Relaxed structures from a DFT study of gaseous HtBu-amd; name: N,N'-di-tert-butylacetamidine

They can include metastable forms and fragments. An ion may have rearranged or come apart. Learned potentials proposed many of the starting structures.

The neutral form of the molecule with SMILES CC(=NC(C)(C)C)NC(C)(C)C (10 C, 22 H and 2 N atoms, singlet), relaxed in ωB97X-D3(BJ):
34
pbc="F F F"
C 0.457 1.888 -1.452
C -0.046 0.78 -0.537
N 0.63 -0.076 0.122
C 2.094 -0.165 0.171
C 2.383 -1.488 0.902
C 2.756 -0.24 -1.217
C 2.685 0.983 1.005
N -1.423 0.752 -0.484
C -2.267 -0.251 0.18
C -3.715 0.152 -0.123
C -1.996 -1.653 -0.384
C -2.038 -0.225 1.698
H 1.408 2.305 -1.108
H -0.274 2.709 -1.506
H 0.603 1.495 -2.47
H 1.969 -2.334 0.331
H 1.902 -1.484 1.891
H 3.466 -1.648 1.033
H 2.749 0.72 -1.75
H 2.24 -0.987 -1.841
H 3.809 -0.55 -1.117
H 2.537 1.965 0.531
H 3.768 0.84 1.148
H 2.206 1.011 1.996
H -1.901 1.412 -1.071
H -3.909 0.143 -1.209
H -4.414 -0.553 0.35
H -3.932 1.16 0.265
H -0.953 -1.943 -0.199
H -2.181 -1.672 -1.471
H -2.661 -2.39 0.093
H -0.997 -0.486 1.929
H -2.708 -0.946 2.194
H -2.248 0.779 2.099

The cation of the molecule with SMILES CC(=NC(C)(C)C)NC(C)(C)C (10 C, 22 H and 2 N atoms, charge +1, doublet), relaxed in ωB97X-D3(BJ):
34
pbc="F F F"
C 0.493 1.607 -2.017
C -0.067 0.639 -1.003
N 0.715 -0.313 -0.516
C 1.981 -0.239 0.212
C 3.088 -0.152 -0.868
C 2.036 0.96 1.163
C 2.129 -1.567 0.969
N -1.348 0.693 -0.725
C -2.148 -0.188 0.186
C -3.561 0.4 0.174
C -2.145 -1.613 -0.377
C -1.559 -0.136 1.596
H 1.188 2.3 -1.522
H -0.314 2.184 -2.489
H 1.044 1.059 -2.793
H 3.079 0.814 -1.393
H 2.991 -0.967 -1.599
H 4.058 -0.252 -0.359
H 1.244 0.902 1.924
H 1.941 1.916 0.626
H 3.004 0.968 1.686
H 1.351 -1.677 1.738
H 3.108 -1.592 1.469
H 2.065 -2.419 0.277
H -1.875 1.388 -1.237
H -3.987 0.395 -0.842
H -4.218 -0.207 0.811
H -3.569 1.43 0.564
H -1.131 -2.037 -0.412
H -2.572 -1.636 -1.391
H -2.759 -2.257 0.268
H -0.562 -0.597 1.634
H -2.206 -0.703 2.281
H -1.493 0.899 1.964

The neutral form of the molecule with SMILES CC([NH])=NC(C)(C)C (6 C, 13 H and 2 N atoms, doublet), relaxed in ωB97X-D3(BJ):
21
pbc="F F F"
C 2.306 1.699 -0.696
C 1.429 0.672 -0.005
N 1.824 -0.049 1.009
N 0.186 0.574 -0.546
C -0.822 -0.356 -0.032
C -1.178 -0.029 1.431
C -2.062 -0.142 -0.913
C -0.347 -1.814 -0.171
H 2.416 1.441 -1.76
H 3.304 1.759 -0.237
H 1.829 2.689 -0.65
H 2.788 0.19 1.246
H -1.445 1.035 1.532
H -0.34 -0.252 2.103
H -2.052 -0.627 1.733
H -2.407 0.901 -0.844
H -1.824 -0.351 -1.967
H -2.884 -0.806 -0.6
H -0.026 -2.016 -1.205
H -1.184 -2.491 0.063
H 0.488 -2.026 0.509

The cation of the molecule with SMILES CC([NH])=NC(C)(C)C (6 C, 13 H and 2 N atoms, charge +1, singlet), relaxed in ωB97X-D3(BJ):
21
pbc="F F F"
C 2.275 0.714 0.4
C 1.215 -0.296 0.719
N 1.099 -1.121 1.654
N 0.113 -0.347 -0.269
C -1.043 0.179 -0.03
C -1.301 0.966 1.209
C -2.162 -0.003 -1.004
C 0.399 -1.164 -1.462
H 2.666 0.571 -0.619
H 3.107 0.638 1.113
H 1.853 1.731 0.449
H 1.888 -1.085 2.3
H -1.911 1.847 0.957
H -0.396 1.272 1.744
H -1.905 0.336 1.884
H -3.11 0.339 -0.57
H -1.965 0.595 -1.91
H -2.262 -1.054 -1.31
H 0.02 -0.671 -2.366
H -0.063 -2.154 -1.343
H 1.484 -1.291 -1.547

The anion of the molecule with SMILES CC([NH])=NC(C)(C)C (6 C, 13 H and 2 N atoms, charge -1, singlet), relaxed in ωB97X-D3(BJ):
21
pbc="F F F"
C 2.685 0.842 -0.805
C 1.503 0.235 -0.037
N 1.747 -0.391 1.115
N 0.345 0.421 -0.647
C -0.876 -0.101 -0.039
C -1.158 0.533 1.338
C -2.023 0.282 -0.992
C -0.848 -1.638 0.093
H 3.425 0.06 -1.051
H 3.196 1.601 -0.186
H 2.337 1.313 -1.736
H 2.748 -0.353 1.296
H -1.211 1.631 1.234
H -0.341 0.286 2.031
H -2.119 0.176 1.756
H -2.061 1.378 -1.109
H -1.84 -0.153 -1.989
H -3.002 -0.073 -0.62
H -0.678 -2.089 -0.9
H -1.805 -2.024 0.492
H -0.024 -1.935 0.758

The neutral form of the molecule with SMILES [CH2]C(=NC(C)(C)C)NC(C)(C)C (10 C, 21 H and 2 N atoms, doublet), relaxed in ωB97X-D3(BJ):
33
pbc="F F F"
C 0.752 1.725 1.566
C 0.096 0.833 0.641
N 0.634 -0.094 -0.084
C 2.064 -0.414 -0.14
C 2.59 -0.946 1.205
C 2.907 0.769 -0.651
C 2.171 -1.551 -1.172
N -1.275 1.059 0.534
C -2.245 0.181 -0.14
C -3.622 0.795 0.142
C -2.198 -1.249 0.421
C -1.999 0.177 -1.655
H 1.819 1.67 1.763
H 0.175 2.49 2.093
H 3.614 -1.334 1.086
H 1.95 -1.77 1.557
H 2.612 -0.178 1.991
H 2.946 1.606 0.059
H 2.485 1.147 -1.595
H 3.941 0.442 -0.845
H 3.215 -1.882 -1.297
H 1.788 -1.214 -2.147
H 1.564 -2.411 -0.85
H -1.664 1.591 1.293
H -3.833 0.813 1.225
H -4.412 0.202 -0.343
H -3.677 1.825 -0.244
H -2.397 -1.244 1.505
H -1.211 -1.697 0.246
H -2.961 -1.876 -0.067
H -1.016 -0.253 -1.885
H -2.777 -0.417 -2.161
H -2.034 1.205 -2.048

The cation of the molecule with SMILES [CH2]C(=NC(C)(C)C)NC(C)(C)C (10 C, 21 H and 2 N atoms, charge +1, singlet), relaxed in ωB97X-D3(BJ):
33
pbc="F F F"
C 1.534 0.352 0.955
C 0.222 -0.048 0.433
N 1.239 -0.626 -0.108
C 1.775 -1.047 -1.429
C 2.904 -2.04 -1.163
C 2.283 0.204 -2.148
C 0.612 -1.698 -2.178
N -1.063 0.085 0.363
C -1.952 0.878 1.276
C -2.662 1.918 0.406
C -1.112 1.546 2.361
C -2.949 -0.113 1.882
H 1.911 1.341 0.658
H 1.911 -0.052 1.901
H 3.35 -2.359 -2.116
H 2.53 -2.931 -0.637
H 3.697 -1.578 -0.555
H 3.099 0.684 -1.586
H 1.474 0.936 -2.3
H 2.679 -0.075 -3.135
H 0.969 -2.088 -3.142
H -0.185 -0.968 -2.396
H 0.195 -2.542 -1.607
H -1.535 -0.434 -0.369
H -1.942 2.618 -0.043
H -3.369 2.496 1.02
H -3.237 1.438 -0.401
H -0.389 2.26 1.939
H -0.579 0.808 2.978
H -1.785 2.109 3.023
H -2.434 -0.87 2.493
H -3.662 0.424 2.524
H -3.528 -0.627 1.098

The anion of the molecule with SMILES [CH2]C(=NC(C)(C)C)NC(C)(C)C (10 C, 21 H and 2 N atoms, charge -1, singlet), relaxed in ωB97X-D3(BJ):
33
pbc="F F F"
C -0.377 -1.743 0.643
C 0.106 -0.72 -0.168
N -0.468 0.128 -1.019
C -1.881 0.044 -1.345
C -2.786 0.36 -0.133
C -2.13 1.139 -2.401
C -2.279 -1.307 -1.979
N 1.546 -0.487 -0.119
C 2.089 0.211 1.067
C 1.179 1.359 1.539
C 3.449 0.78 0.637
C 2.314 -0.772 2.224
H 0.327 -2.424 1.125
H -1.434 -2.005 0.692
H -2.527 1.358 0.26
H -3.856 0.362 -0.415
H -2.639 -0.363 0.681
H -1.848 2.121 -1.988
H -3.188 1.173 -2.72
H -1.494 0.954 -3.282
H -3.347 -1.317 -2.268
H -2.09 -2.145 -1.294
H -1.672 -1.474 -2.884
H 1.688 0.128 -0.915
H 1.622 1.884 2.405
H 0.195 0.959 1.829
H 1.013 2.08 0.724
H 4.101 -0.03 0.27
H 3.324 1.516 -0.175
H 3.952 1.284 1.48
H 1.352 -1.154 2.592
H 2.842 -0.273 3.057
H 2.917 -1.628 1.881
